Relaxed surfaces of ZnN6 (C2)

Miller indices refer to the conventional cell with roughly a = 11.1 Å, b = 5.5 Å, c = 7.0 Å, beta = 114.5°. A slab's termination, or an adsorbate's site, needn't be the most stable one. Unless it was free, the lattice is the bulk crystal's, which may come from another functional.

A (100) slab (36 N and 6 Zn atoms), relaxed in r2SCAN:
42
Lattice="5.6347 0 0 0 7.1854 0 0 0 30.3952" pbc="T T F"
N 1.746 5.132 7.898
N 0.867 5.915 8.168
N 0.04 6.681 8.376
N 2.402 1.905 9.229
Zn 2.171 3.826 9.181
N 2.277 1.076 10.035
N 0.35 4.002 10.364
N 4.868 4.249 10.379
N 3.694 4.487 10.461
N 2.1 0.215 10.804
Zn 3.109 5.974 11.683
N 4.86 1.978 12.221
N 4.809 0.853 12.34
N 4.743 6.824 12.463
N 1.882 5.107 12.99
N 2.016 3.933 13.292
N 2.111 2.843 13.595
Zn 0.25 5.973 13.827
N 4.805 4.444 14.405
N 1.057 0 15.198
N 2.279 0 15.198
N 3.412 0 15.198
N 4.862 3.593 15.198
N 4.805 2.741 15.991
Zn 0.25 1.213 16.568
N 2.111 4.343 16.8
N 2.016 3.253 17.103
N 1.882 2.078 17.405
N 4.743 0.361 17.932
N 4.809 6.332 18.055
N 4.86 5.207 18.174
Zn 3.109 1.211 18.712
N 2.1 6.971 19.591
N 3.694 2.699 19.934
N 4.868 2.937 20.016
N 0.35 3.183 20.032
N 2.277 6.11 20.36
Zn 2.171 3.36 21.215
N 2.402 5.28 21.167
N 0.04 0.504 22.02
N 0.867 1.27 22.227
N 1.746 2.053 22.497
